Relaxed crystal structures

GeTeO5 (P21/c), relaxed in r2SCAN+rVV10:
{"group": "P2_1/n", "cell": {"a": 12.191, "b": 4.675, "c": 5.206, "beta": 103.87}, "sites": [["Te", "4e", 0.1352, 0.2651, 0.287], ["Ge", "4e", 0.6402, 0.7636, 0.2851], ["O", "4e", 0.996, 0.0861, 0.2481], ["O", "4e", 0.1023, 0.5933, 0.4573], ["O", "4e", 0.602, 0.0801, 0.4514], ["O", "4e", 0.2995, 0.4216, 0.3769], ["O", "4e", 0.7968, 0.9163, 0.374]]}

SnGe4O(AsO4)6 (R-3), relaxed in r2SCAN+rVV10:
{"group": "R-3", "cell": {"a": 8.196, "c": 26.912}, "sites": [["Sn", "3a", 0, 0, 0], ["Ge", "6c", 0, 0, 0.1741], ["Ge", "6c", 0, 0, 0.4366], ["As", "18f", 0.295, 0.267, 0.0945], ["O", "3b", 0, 0, 0.5], ["O", "18f", 0.114, 0.2189, 0.1333], ["O", "18f", 0.2376, 0.1491, 0.0411], ["O", "18f", 0.3891, 0.5019, 0.0793], ["O", "18f", 0.456, 0.2253, 0.1193]]}

ZnGe4(AsO4)6 (R-3), relaxed in r2SCAN+rVV10:
{"group": "R-3", "cell": {"a": 8.335, "c": 21.167}, "sites": [["Zn", "3a", 0, 0, 0], ["Ge", "6c", 0, 0, 0.1398], ["Ge", "6c", 0, 0, 0.643], ["As", "18f", 0.2807, -0.0002, 0.2521], ["O", "18f", 0.1913, 0.9952, 0.1807], ["O", "18f", 0.1011, 0.8894, 0.694], ["O", "18f", 0.1532, 0.182, 0.0779], ["O", "18f", 0.8856, 0.7867, 0.5937]]}

GeAs2O7 (C2), relaxed in r2SCAN+rVV10:
{"group": "C2", "cell": {"a": 6.606, "b": 7.744, "c": 4.622, "beta": 104.24}, "sites": [["Ge", "2a", 0, 0.34, 0], ["As", "4c", 0.2075, -0.0202, 0.4013], ["O", "2b", 0, 0.877, 0.5], ["O", "4c", 0.1283, 0.1775, 0.2814], ["O", "4c", 0.2537, 0.8473, 0.1387], ["O", "4c", 0.3907, 0.0128, 0.7207]]}

GeSbO3(AsO4) (P21), relaxed in r2SCAN+rVV10:
{"group": "P2_1", "cell": {"a": 4.993, "b": 7.914, "c": 7.512, "beta": 107.23}, "sites": [["Sb", "2a", 0.2107, 0.25, 0.2251], ["As", "2a", 0.7838, 0.4876, 0.3968], ["Ge", "2a", 0.416, 0.5764, 0.0031], ["O", "2a", 0.5936, 0.3115, 0.4027], ["O", "2a", 0.0938, 0.4422, 0.3591], ["O", "2a", 0.2733, 0.381, 0.0229], ["O", "2a", 0.6079, 0.6327, 0.2387], ["O", "2a", 0.8876, 0.5874, 0.6014], ["O", "2a", 0.6363, 0.5544, 0.8639], ["O", "2a", 0.1747, 0.7359, 0.927]]}

GeAs2O7 (Pnn2), relaxed in r2SCAN+rVV10:
{"group": "Pnn2", "cell": {"a": 4.777, "b": 6.812, "c": 7.806}, "sites": [["Ge", "2a", 0, 0, 0], ["As", "4c", 0.9944, 0.222, 0.3628], ["O", "2a", 0, 0, 0.475], ["O", "4c", 0.1473, 0.1696, 0.1747], ["O", "4c", 0.1757, 0.1757, 0.8399], ["O", "4c", 0.6866, 0.15, 0.0006]]}

GeAs2O7 (P-1), relaxed in r2SCAN+rVV10:
{"group": "P-1", "cell": {"a": 4.812, "b": 15.576, "c": 7.097, "alpha": 90.91, "beta": 104.93, "gamma": 91.58}, "sites": [["Ge", "1a", 0, 0, 0], ["Ge", "1c", 0, 0.5, 0], ["Ge", "2i", 0.5582, 0.2479, 0.5258], ["As", "2i", 0.5655, 0.1206, 0.1457], ["As", "2i", 0.1548, 0.1542, 0.7516], ["As", "2i", 1.0151, 0.3653, 0.3563], ["As", "2i", 0.3896, 0.4133, 0.7507], ["O", "2i", 0.3694, 0.0319, 0.1596], ["O", "2i", 0.8625, 0.1029, 0.0712], ["O", "2i", 0.0659, 0.0508, 0.7755], ["O", "2i", 0.3658, 0.1906, 0.9805], ["O", "2i", 0.6819, 0.178, 0.3523], ["O", "2i", 0.3543, 0.1536, 0.5893], ["O", "2i", 0.8928, 0.2239, 0.7182], ["O", "2i", 0.2183, 0.2817, 0.3364], ["O", "2i", 0.7417, 0.3454, 0.4567], ["O", "2i", 0.4718, 0.3108, 0.7305], ["O", "2i", 0.2257, 0.4437, 0.5135], ["O", "2i", 0.8717, 0.4154, 0.1488], ["O", "2i", 0.1462, 0.4105, 0.8809], ["O", "2i", 0.6482, 0.4893, 0.8146]]}

Ge5O(AsO4)6 (R-3c), relaxed in r2SCAN+rVV10:
{"group": "R-3c", "cell": {"a": 8.124, "c": 51.901}, "sites": [["Ge", "6a", 0, 0, 0.25], ["Ge", "12c", 0, 0, 0.1617], ["Ge", "12c", 0, 0, 0.0332], ["As", "36f", 0.2858, 0.257, 0.2042], ["O", "6b", 0, 0, 0], ["O", "36f", 0.1141, 0.22, 0.1828], ["O", "36f", 0.2216, 0.114, 0.23], ["O", "36f", 0.372, 0.4903, 0.2135], ["O", "36f", 0.4555, 0.2234, 0.1922]]}

Ge5O(AsO4)6 (P-31c), relaxed in r2SCAN+rVV10:
{"group": "P-31c", "cell": {"a": 8.218, "c": 17.548}, "sites": [["Ge", "2c", "1/3", "2/3", 0.25], ["Ge", "4f", "1/3", "2/3", 0.9794], ["Ge", "4e", 0, 0, 0.096], ["As", "12i", 0.048, 0.3969, 0.108], ["O", "2b", 0, 0, 0], ["O", "12i", 0.2174, 0.4468, 0.0421], ["O", "12i", 0.1335, 0.4875, 0.1925], ["O", "12i", 0.9369, 0.1602, 0.1286], ["O", "12i", 0.8802, 0.4435, 0.0821]]}
